Relaxed structures from a DFT study of a Ga dangling bond (backed by two As and one O) near the interface of Al2O3 on Ga-terminated GaAs(001)

They can include metastable forms and reference structures, such as a clean host or a free molecule. Learned potentials proposed many of the starting structures, and made any amorphous part.

A periodic cell (Al56As48Ga56HO95, charge -1), relaxed in HSE06:
256
Lattice="11.3358 0 0 0 11.3358 0 -0.0466 0.1965 31.2178" pbc="T T T"
Ga 8.677 8.701 0.147
O 1.729 4.082 0.233
Ga 2.588 8.835 0.22
Ga 8.172 2.758 0.263
Ga 5.809 5.52 0.322
Ga 0.146 11.263 0.304
Ga 5.271 0.483 0.48
Ga 2.867 2.91 0.967
As 9.822 4.309 1.378
As 1.265 7.168 1.462
As 7.075 7.282 1.483
As 4.107 10.069 1.7
As 9.899 10.07 1.726
As 1.34 1.344 1.911
As 6.963 1.476 1.873
As 4.37 4.457 1.941
Ga 8.465 5.755 2.911
Ga 11.223 2.981 2.982
Ga 2.694 5.857 3.025
Ga 11.297 8.546 3.042
Ga 5.615 8.62 2.996
Ga 8.452 0.055 3.185
Ga 2.787 0.022 3.294
Ga 5.697 2.983 3.325
As 1.327 4.366 4.437
As 9.849 7.141 4.435
As 4.162 7.241 4.446
As 9.844 1.578 4.492
As 6.999 9.974 4.521
As 4.2 1.526 4.603
As 7.134 4.452 4.557
As 1.318 9.936 4.573
Ga 11.253 0.115 5.902
Ga 2.732 2.964 5.931
Ga 5.586 5.819 5.885
Ga 11.266 5.765 5.896
Ga 8.441 8.55 5.903
Ga 5.622 0.093 5.974
Ga 8.47 2.966 5.964
Ga 2.781 8.587 5.966
As 1.329 1.518 7.337
As 4.182 4.386 7.308
As 1.343 7.172 7.341
As 6.998 7.19 7.345
As 9.844 10.016 7.304
As 7.035 1.541 7.35
As 9.875 4.369 7.362
As 4.183 10.022 7.362
Ga 8.447 0.098 8.744
Ga 5.586 2.959 8.75
Ga 2.754 0.1 8.766
Ga 11.256 2.93 8.773
Ga 2.772 5.78 8.758
Ga 8.417 5.763 8.763
Ga 5.599 8.617 8.781
Ga 11.27 8.622 8.753
As 1.35 4.355 10.138
As 9.83 7.207 10.146
As 4.18 1.519 10.15
As 9.838 1.505 10.184
As 7 4.358 10.19
As 4.16 7.218 10.183
As 1.346 10.025 10.203
As 7.03 10.04 10.16
Ga 2.737 2.923 11.544
Ga 11.269 5.789 11.535
Ga 5.616 0.114 11.58
Ga 11.266 0.118 11.629
Ga 8.39 2.892 11.613
Ga 5.588 5.818 11.597
Ga 8.42 8.612 11.59
Ga 2.76 8.614 11.668
As 9.862 4.349 12.912
As 4.127 4.36 12.905
As 1.347 1.563 13.024
As 1.301 7.154 13.026
As 6.983 7.255 13.019
As 9.847 10.005 13.012
As 4.242 10.053 13.024
As 6.963 1.506 13.072
Ga 8.408 5.726 14.285
Ga 2.854 0.185 14.399
Ga 5.496 3.031 14.399
Ga 11.252 3.026 14.421
Ga 2.749 5.701 14.402
Ga 11.254 8.606 14.467
Ga 8.405 11.36 14.451
Ga 5.58 8.633 14.572
As 6.887 4.517 15.693
As 1.533 9.985 15.73
As 9.84 1.537 15.757
As 4.172 7.033 15.793
As 9.765 7.09 15.791
As 4.077 1.7 15.914
As 1.313 4.37 15.955
As 7.096 10.005 16.035
Ga 0.164 0.215 16.934
Ga 8.153 2.907 16.878
Ga 5.761 0.426 17.137
Ga 2.711 8.298 17.233
Ga 0.062 6.057 17.305
Ga 8.262 8.131 17.408
Ga 2.338 2.721 17.554
Ga 5.4 5.625 17.578
O 0.951 7.683 17.846
O 6.947 1.771 17.873
O 6.662 7.441 18.036
O 1.243 1.266 18.144
O 10.987 10.561 18.401
O 8.622 3.687 18.463
O 4.677 11.227 18.499
O 3.888 8.457 18.606
O 9.602 8.146 18.786
O 11.159 5.105 18.895
Al 0.069 8.888 18.851
O 2.739 3.776 19.069
Al 7.464 2.389 19.5
O 1.752 9.916 19.53
Al 0.903 0.124 19.576
Al 9.923 3.849 19.678
Al 6.191 7.704 19.728
Al 3.408 9.504 19.893
Al 5.171 0.489 19.995
Al 4.391 3.723 20.044
Al 1.255 4.722 20.002
O 6.328 3.745 20.13
O 6.868 0.639 20.302
O 9.065 2.238 20.27
O 0.249 3.139 20.285
O 1.94 6.45 20.332
O 7.686 6.917 20.379
O 5.29 6.349 20.475
Al 9.198 7.758 20.522
O 4.369 1.997 20.597
O 11.208 8.471 20.633
O 6.142 9.278 20.582
Al 7.17 5.267 20.815
O 10.849 11.296 20.822
O 9.013 4.802 20.925
O 1.786 0.979 20.988
Al 3.603 6.557 21.014
O 4.107 10.831 21.077
O 3.694 8.354 21.241
O 8.795 9.368 21.181
O 3.481 4.641 21.271
Al 7.379 10.487 21.269
Al 9.704 1.154 21.384
Al 0.622 6.98 21.458
Al 10.445 9.806 21.644
Al 3.365 1.06 21.733
Al 0.877 2.316 21.678
O 0.325 5.197 21.652
O 9.962 7.066 22.111
Al 5.011 9.245 22.185
O 8.549 0.27 22.266
Al 9.98 5.216 22.409
O 10.75 1.904 22.619
O 6.821 5.235 22.565
O 2.161 2.833 22.789
O 3.572 6.465 22.938
O 6.446 10.345 22.879
Al 3.102 4.487 23.015
O 1.089 7.654 23.032
O 6.027 7.882 23.049
O 6.695 2.11 23.289
Al 5.44 6.177 23.32
O 4.003 0.825 23.379
O 9.024 3.857 23.394
O 10.803 9.717 23.358
Al 7.229 3.804 23.532
O 3.726 9.389 23.592
O 4.729 4.332 23.651
Al 2.708 7.867 23.745
Al 7.658 0.366 23.789
Al 10.683 7.561 23.845
Al 9.854 2.463 24.042
O 10.694 5.775 24.045
Al 7.108 8.899 24.071
O 1.524 0.721 24.241
Al 5.325 1.615 24.249
Al 3.101 10.888 24.431
Al 0.415 10.706 24.495
Al 1.584 2.609 24.592
O 2.124 4.44 24.562
O 8.256 10.183 24.563
O 8.827 7.8 24.694
O 8.78 1.39 24.877
O 11.198 3.076 24.978
O 5.331 6.281 25.082
O 1.788 9.752 25.06
O 6.43 0.512 25.226
O 6.843 4.201 25.196
Al 5.041 4.449 25.428
Al 10.9 4.785 25.427
O 4.677 2.635 25.506
O 2.371 7.197 25.457
Al 9.518 9.381 25.472
O 11.066 8.169 25.57
O 6.128 8.962 25.631
O 10.62 10.792 25.828
O 4.013 11.401 25.9
Al 2.29 5.471 26.002
Al 1.379 8.476 26.209
Al 5.881 7.333 26.338
Al 7.798 1.166 26.436
O 2.044 2.295 26.368
O 9.426 5.125 26.359
Al 5.662 10.533 26.364
Al 8.991 7.114 26.495
Al 3.711 1.718 26.59
Al 7.635 4.578 26.731
O 3.79 4.878 26.665
O 0.675 5.227 26.738
O 7.372 6.514 26.824
O 7.941 2.788 27.071
O 8.919 8.926 27.086
O 4.642 7.247 27.59
Al 10.543 11.083 27.555
O 6.69 11.5 27.62
O 9.083 0.684 27.82
Al 0.877 2.301 27.757
O 6.079 4.54 27.815
O 2.103 9.013 27.755
O 4.836 9.855 27.836
O 0.705 0.559 28.016
O 10.693 3.166 27.997
O 9.968 6.924 27.993
Al 10.419 5.183 28.098
O 4.366 1.679 28.202
Al 4.54 5.552 28.268
Al 9.038 2.661 28.446
Al 3.763 8.55 28.384
O 11.027 9.708 28.521
O 8.655 4.524 28.766
Al 9.681 8.553 28.754
Al 4.857 11.326 28.761
Al 1.439 10.36 28.905
O 1.879 2.843 29.102
O 3.087 5.369 29.152
Al 7.714 11.463 29.214
Al 6.98 4.882 29.296
O 3.04 11.299 29.274
Al 3.15 1.722 29.514
O 0.128 5.36 29.571
O 5.725 6.064 29.733
O 8.433 9.846 29.707
Al 1.737 4.578 29.78
O 8.31 1.856 29.891
O 3.535 8.491 30.062
O 6.026 11.461 30.082
H 10.788 0.974 30.389
O 9.796 7.73 30.46
O 1.198 10.161 30.693
O 6.917 4.241 30.925
O 3.942 1.974 31.042
Ga 10.877 6.267 31.125

A periodic cell (Al112As96Ga112H4O190), relaxed in HSE06:
514
Lattice="11.3358 11.3358 0 -11.3358 11.3358 0 -0.0466 0.1965 31.2178" pbc="T T T"
O 1.736 4.088 0.234
Ga -2.67 8.693 0.15
Ga 8.665 8.693 0.15
Ga -8.767 8.823 0.223
Ga 2.569 8.823 0.223
O 1.736 15.423 0.234
Ga -11.204 11.253 0.314
Ga 0.132 11.253 0.314
Ga -3.171 14.084 0.25
Ga 8.165 14.084 0.25
Ga -5.535 16.837 0.319
Ga 5.801 16.837 0.319
Ga -6.073 11.808 0.481
Ga 5.263 11.808 0.481
Ga 2.862 2.906 0.968
Ga 2.862 14.242 0.968
As -1.522 4.294 1.381
As -1.522 15.63 1.381
As 1.255 7.153 1.466
As -4.269 7.265 1.483
As 7.067 7.265 1.483
As 1.255 18.489 1.466
As -1.443 10.05 1.736
As 9.892 10.05 1.736
As -7.239 10.057 1.699
As 4.097 10.057 1.699
As -9.994 12.671 1.913
As 1.341 12.671 1.913
As -4.373 12.801 1.868
As 6.963 12.801 1.868
As 4.369 4.441 1.951
As 4.369 15.777 1.951
Ga -2.874 5.74 2.917
Ga -2.874 17.076 2.917
Ga -0.117 2.967 2.987
Ga 2.691 5.847 3.028
Ga -5.728 8.607 2.997
Ga 5.608 8.607 2.997
Ga -0.117 14.303 2.987
Ga 2.691 17.182 3.028
Ga -0.039 8.53 3.052
Ga -0.039 19.866 3.052
Ga -2.888 11.379 3.188
Ga 8.448 11.379 3.188
Ga -8.548 11.35 3.298
Ga 2.788 11.35 3.298
Ga -5.636 14.301 3.328
Ga 5.699 14.301 3.328
As 1.328 4.351 4.445
As -1.485 7.122 4.444
As 1.328 15.687 4.445
As -1.485 18.457 4.444
As -1.492 1.561 4.502
As -7.175 7.228 4.456
As 4.161 7.228 4.456
As -4.337 9.958 4.527
As 6.999 9.958 4.527
As -1.492 12.897 4.502
As -4.2 4.431 4.566
As 1.325 9.921 4.581
As -7.13 12.846 4.615
As 4.206 12.846 4.615
As -4.2 15.767 4.566
As 1.325 21.257 4.581
Ga 2.735 2.95 5.936
Ga -0.065 5.748 5.907
Ga -5.745 5.803 5.891
Ga 5.59 5.803 5.891
Ga -2.891 8.535 5.908
Ga 8.444 8.535 5.908
Ga -0.077 11.434 5.909
Ga 11.259 11.434 5.909
Ga 2.735 14.286 5.936
Ga -0.065 17.084 5.907
Ga -2.861 2.949 5.975
Ga -8.548 8.575 5.978
Ga 2.787 8.575 5.978
Ga -5.707 11.411 5.984
Ga 5.629 11.411 5.984
Ga -2.861 14.285 5.975
As 4.191 4.367 7.321
As -1.484 9.996 7.316
As 9.852 9.996 7.316
As 4.191 15.703 7.321
As 1.339 1.5 7.351
As -1.452 4.349 7.379
As -4.329 7.17 7.359
As 1.351 7.155 7.356
As 7.007 7.17 7.359
As -7.143 10.005 7.383
As 4.192 10.005 7.383
As 1.339 12.836 7.351
As -4.293 12.859 7.367
As 7.043 12.859 7.367
As -1.452 15.685 7.379
As 1.351 18.491 7.356
Ga -0.067 2.91 8.786
Ga -2.907 5.746 8.777
Ga 2.787 5.763 8.767
Ga -5.723 8.596 8.794
Ga -0.059 8.603 8.766
Ga 5.612 8.596 8.794
Ga -8.57 11.424 8.785
Ga -2.873 11.417 8.754
Ga 2.766 11.424 8.785
Ga 8.463 11.417 8.754
Ga -0.067 14.246 8.786
Ga -5.742 14.276 8.762
Ga 5.594 14.276 8.762
Ga -2.907 17.081 8.777
Ga 2.787 17.099 8.767
Ga -0.059 19.939 8.766
As 1.369 4.335 10.153
As -1.495 7.187 10.173
As 4.179 7.193 10.206
As -4.287 10.023 10.175
As 1.358 10.004 10.221
As 7.048 10.023 10.175
As -7.141 12.843 10.182
As -1.478 12.816 10.207
As 4.194 12.843 10.182
As 9.858 12.816 10.207
As -4.322 15.67 10.211
As 1.369 15.67 10.153
As 7.014 15.67 10.211
As -1.495 18.523 10.173
As 4.179 18.529 10.206
As 1.358 21.34 10.221
Ga -0.041 5.768 11.543
Ga -0.041 17.104 11.543
Ga 2.751 2.916 11.576
Ga -5.727 5.792 11.617
Ga 5.609 5.792 11.617
Ga -2.899 8.605 11.611
Ga 8.437 8.605 11.611
Ga -5.698 11.429 11.592
Ga 5.638 11.429 11.592
Ga -2.931 14.202 11.625
Ga 8.405 14.202 11.625
Ga 2.751 14.252 11.576
Ga 2.774 8.592 11.676
Ga -0.047 11.431 11.652
Ga 11.289 11.431 11.652
Ga 2.774 19.928 11.676
As -1.44 4.315 12.921
As -1.44 15.651 12.921
As 4.147 4.351 12.955
As 1.328 7.127 13.047
As -4.351 7.256 13.046
As 6.985 7.256 13.046
As -7.081 10.038 13.036
As 4.255 10.038 13.036
As 4.147 15.687 12.955
As 1.328 18.463 13.047
As 1.377 1.532 13.056
As -1.457 9.976 13.051
As -4.343 12.8 13.103
As 6.993 12.8 13.103
As 1.377 12.868 13.056
As -1.457 21.312 13.051
Ga -2.847 5.761 14.246
Ga -2.847 17.097 14.246
Ga -0.061 2.986 14.44
Ga -8.451 11.494 14.441
Ga 2.884 11.494 14.441
Ga -5.851 14.288 14.406
Ga -0.061 14.321 14.44
Ga 5.485 14.288 14.406
Ga 2.778 5.708 14.452
Ga -0.028 8.586 14.497
Ga -2.9 11.318 14.494
Ga 8.436 11.318 14.494
Ga 2.778 17.044 14.452
Ga -0.028 19.922 14.497
Ga -5.788 8.619 14.591
Ga 5.548 8.619 14.591
As -4.349 4.448 15.583
As -4.349 15.784 15.583
As -1.496 7.048 15.83
As -9.753 9.956 15.785
As 1.583 9.956 15.785
As -1.465 12.829 15.802
As 9.871 12.829 15.802
As -1.496 18.384 15.83
As 4.001 7.212 15.894
As 4.001 18.548 15.894
As 1.36 4.315 15.959
As -7.223 12.986 15.995
As 4.113 12.986 15.995
As 1.36 15.651 15.959
As -4.248 9.957 16.083
As 7.087 9.957 16.083
Ga -3.119 14.229 16.897
Ga 8.217 14.229 16.897
Ga -5.72 5.833 17.046
Ga 5.616 5.833 17.046
Ga -11.11 11.528 16.977
Ga 0.226 11.528 16.977
Ga -5.521 11.737 17.228
Ga 5.814 11.736 17.228
Ga 0.163 5.979 17.332
Ga -3.133 8.026 17.347
Ga 0.163 17.315 17.332
Ga -3.133 19.362 17.347
Ga 2.378 2.723 17.611
Ga 2.378 14.058 17.611
Ga 2.641 8.588 17.7
Ga 2.641 19.924 17.7
O 0.901 7.683 17.914
O -4.342 13.115 17.895
O 6.994 13.115 17.895
O 0.901 19.019 17.914
O -4.674 7.168 17.959
O 6.662 7.168 17.959
H -6.318 16.103 18.044
H 5.018 16.103 18.044
O -10.043 12.57 18.189
O 1.293 12.57 18.189
O -0.164 10.411 18.435
O -0.164 21.747 18.435
O -2.63 3.685 18.465
O -2.63 15.021 18.465
O -7.026 8.39 18.655
O 4.31 8.39 18.655
O -6.536 11.224 18.697
O 4.8 11.224 18.697
Al -0.236 8.706 18.816
Al -0.236 20.041 18.816
O -0.083 5.078 18.928
O -1.913 8.016 18.863
O -0.083 16.414 18.928
O -1.913 19.351 18.863
O 2.824 3.882 19.009
O 2.824 15.218 19.009
O -9.011 9.983 19.219
O 2.325 9.983 19.219
Al -5.522 7.617 19.549
Al 5.813 7.617 19.549
Al -3.79 13.774 19.504
Al 7.546 13.774 19.504
Al -10.214 11.29 19.556
Al 1.122 11.29 19.556
Al -1.311 3.876 19.689
Al -1.31 15.212 19.689
Al -7.309 9.748 19.796
Al 4.027 9.748 19.796
Al 1.378 4.751 20.131
Al -6.121 12.12 20.113
Al 5.215 12.12 20.113
O -4.952 15.115 20.083
O 6.384 15.115 20.083
Al -6.954 15.379 20.086
Al 4.382 15.379 20.086
Al 1.378 16.087 20.131
O 4.923 6.056 20.231
O 4.923 17.392 20.231
O -2.205 2.308 20.322
O 1.884 6.593 20.291
O -4.412 12.088 20.325
O 6.924 12.088 20.325
O -2.205 13.643 20.322
O 1.884 17.929 20.291
O 0.338 3.17 20.356
O -3.994 6.91 20.404
O 0.338 14.506 20.356
O -3.994 18.246 20.404
O -5.267 9.304 20.451
O 6.069 9.304 20.451
Al -2.456 7.692 20.582
O -0.023 8.595 20.59
Al -2.456 19.028 20.582
O -0.022 19.93 20.59
O -6.982 13.562 20.691
O 4.354 13.562 20.691
Al -4.111 5.2 20.811
O -0.436 11.279 20.782
O 10.9 11.279 20.782
Al -4.111 16.536 20.811
O -2.297 4.916 20.864
O -2.297 16.251 20.864
Al 3.468 6.691 21.047
O -9.479 12.22 21.002
O 1.857 12.22 21.002
Al 3.468 18.026 21.047
O -2.599 9.37 21.112
O 8.736 9.37 21.112
O -7.501 8.441 21.169
O 3.835 8.441 21.169
Al -4.005 10.501 21.211
Al 7.331 10.501 21.211
O -7.054 11.016 21.186
O 4.282 11.016 21.186
O 3.085 4.652 21.281
O 3.085 15.987 21.281
Al 0.574 7.072 21.411
Al -1.598 12.459 21.359
Al 9.738 12.459 21.359
Al 0.574 18.408 21.411
O 0.301 5.296 21.65
Al -0.933 9.798 21.593
O 0.301 16.632 21.65
Al -0.933 21.134 21.593
Al 0.897 2.204 21.67
Al 0.897 13.54 21.67
Al -7.946 12.518 21.82
Al 3.39 12.518 21.82
O -1.45 7.141 22.05
O -1.45 18.476 22.05
Al -6.309 9.266 22.25
Al 5.027 9.266 22.25
O -2.768 11.576 22.233
O 8.568 11.576 22.233
Al -1.348 5.268 22.392
Al -1.348 16.603 22.392
O -4.581 5.204 22.528
O -4.581 16.54 22.528
O -0.568 1.844 22.623
O -0.568 13.18 22.623
O 2.163 2.737 22.818
O -4.862 10.324 22.849
O 6.474 10.324 22.849
O 2.163 14.073 22.818
O 3.548 6.552 22.918
O 3.548 17.888 22.918
Al 2.984 4.476 23.035
O 1.054 7.684 23.016
O -5.295 7.87 23.043
O 6.041 7.87 23.043
Al 2.984 15.812 23.035
O 1.054 19.02 23.016
O -2.315 3.857 23.317
Al -5.946 6.184 23.331
Al 5.39 6.184 23.331
O -0.586 9.684 23.327
O -4.661 13.446 23.27
O 6.675 13.446 23.27
O -2.315 15.192 23.317
O -0.586 21.02 23.327
O -7.349 12.188 23.458
O 3.987 12.188 23.458
Al -4.106 15.131 23.512
Al 7.23 15.131 23.512
O -7.61 9.403 23.603
O 3.726 9.403 23.603
O -6.705 15.711 23.625
O 4.631 15.711 23.625
Al -0.683 7.623 23.824
Al 2.65 7.92 23.791
Al -3.674 11.681 23.761
Al 7.662 11.681 23.761
Al -0.683 18.959 23.824
Al 2.65 19.255 23.791
Al -1.497 2.458 24.001
O -0.703 5.828 24.023
Al -1.497 13.794 24.001
O -0.703 17.164 24.023
Al -4.199 8.862 24.094
Al 7.137 8.862 24.094
O -9.846 12.016 24.274
O 1.49 12.016 24.274
Al -5.999 12.952 24.279
Al 5.336 12.952 24.279
Al 0.381 10.661 24.473
Al -8.255 10.893 24.453
Al 3.081 10.893 24.453
Al 0.381 21.997 24.473
Al 1.535 2.566 24.608
O 2.025 4.436 24.555
O -3.091 10.189 24.575
O 8.245 10.189 24.575
Al 1.535 13.902 24.608
O 2.025 15.771 24.555
O -2.561 7.811 24.686
O -2.561 19.147 24.686
O -2.574 12.729 24.84
O 8.762 12.729 24.84
O -0.179 3.083 24.955
O 1.766 9.686 25.01
O -0.179 14.419 24.955
O 1.766 21.022 25.01
O -6.031 6.283 25.083
O 5.305 6.283 25.083
O -4.913 11.832 25.212
O 6.423 11.832 25.212
O -4.518 15.547 25.159
O 6.818 15.547 25.159
Al -0.464 4.803 25.391
Al -6.325 15.79 25.411
Al 5.011 15.79 25.411
Al -0.464 16.139 25.391
O 2.322 7.181 25.466
Al -1.852 9.379 25.502
O -6.658 13.982 25.517
O 4.678 13.982 25.517
O 2.322 18.517 25.466
Al -1.852 20.715 25.502
O -0.314 8.172 25.567
O -5.221 8.954 25.627
O 6.115 8.954 25.627
O -0.314 19.508 25.567
O -0.726 10.774 25.825
O -0.725 22.109 25.825
O -7.346 11.393 25.931
O 3.99 11.393 25.931
Al 2.243 5.459 26.008
Al 2.243 16.794 26.008
Al 1.335 8.462 26.225
Al 1.335 19.798 26.225
O -1.941 5.129 26.326
Al -5.478 7.331 26.344
Al 5.858 7.331 26.344
O -1.941 16.465 26.326
O 2.024 2.294 26.369
Al -5.687 10.523 26.37
Al 5.649 10.523 26.37
Al -3.544 12.484 26.416
Al 7.792 12.484 26.416
O 2.024 13.629 26.369
Al -2.371 7.097 26.498
Al -2.371 18.432 26.498
O 3.752 4.869 26.639
Al -7.635 13.061 26.596
Al 3.701 13.061 26.596
O 3.752 16.204 26.639
Al -3.727 4.569 26.714
O 0.625 5.229 26.728
Al -3.727 15.905 26.714
O 0.625 16.565 26.728
O -3.992 6.503 26.82
O -3.992 17.839 26.82
O -3.416 14.113 27.036
O 7.92 14.113 27.036
O -2.454 8.907 27.097
O -2.454 20.242 27.097
O -6.722 7.237 27.584
O 4.614 7.237 27.584
Al -0.801 11.08 27.553
Al 10.534 11.08 27.553
O -4.656 11.491 27.609
O 6.68 11.491 27.609
O 2.085 9.017 27.746
O 2.085 20.352 27.746
Al 0.858 2.294 27.767
O -6.508 9.84 27.844
O 4.828 9.84 27.844
O -2.264 12.016 27.797
O 9.072 12.016 27.797
Al 0.858 13.63 27.767
O -5.293 15.865 27.786
O 6.043 15.865 27.786
O -0.664 3.159 27.985
O -1.385 6.912 27.987
O -10.643 11.888 28.02
O 0.693 11.888 28.02
O -0.664 14.495 27.985
O -1.385 18.248 27.987
Al -0.932 5.171 28.082
Al -0.932 16.506 28.082
O -6.989 13.011 28.21
O 4.347 13.011 28.21
Al 4.503 5.54 28.253
Al 4.503 16.876 28.253
Al -2.324 2.653 28.42
Al -7.594 8.541 28.384
Al 3.742 8.541 28.384
Al -2.324 13.989 28.42
O -0.326 9.695 28.508
O -0.326 21.031 28.508
O -2.718 4.513 28.726
O -2.718 15.849 28.726
Al -1.674 8.541 28.758
Al -6.504 11.316 28.763
Al 4.832 11.316 28.763
Al -1.674 19.877 28.758
Al -9.913 10.352 28.91
Al 1.423 10.352 28.91
O 1.86 2.833 29.109
O 3.029 5.377 29.103
O 1.859 14.169 29.109
O 3.029 16.713 29.103
Al -3.642 11.454 29.21
Al 7.694 11.454 29.21
Al -4.392 4.859 29.274
O -8.314 11.29 29.279
O 3.022 11.29 29.279
Al -4.392 16.195 29.274
Al -8.203 13.049 29.523
Al 3.133 13.049 29.523
O 0.096 5.338 29.571
O 0.096 16.674 29.571
O -5.657 6.026 29.725
O 5.678 6.026 29.725
O -2.913 9.842 29.709
O 8.423 9.842 29.709
Al 1.712 4.572 29.779
Al 1.712 15.908 29.779
O -3.043 13.185 29.871
O 8.293 13.185 29.871
O -7.829 8.482 30.059
O 3.507 8.482 30.059
O -5.327 11.453 30.076
O 6.009 11.453 30.076
H -0.566 0.966 30.403
H -0.566 12.302 30.403
O -1.554 7.72 30.459
O -1.554 19.056 30.459
O 1.177 10.148 30.695
O 1.177 21.484 30.695
O -4.423 15.567 30.91
O 6.913 15.567 30.91
O -7.403 13.303 31.046
O 3.933 13.303 31.046
Ga -0.478 6.254 31.126
Ga -0.478 17.59 31.126
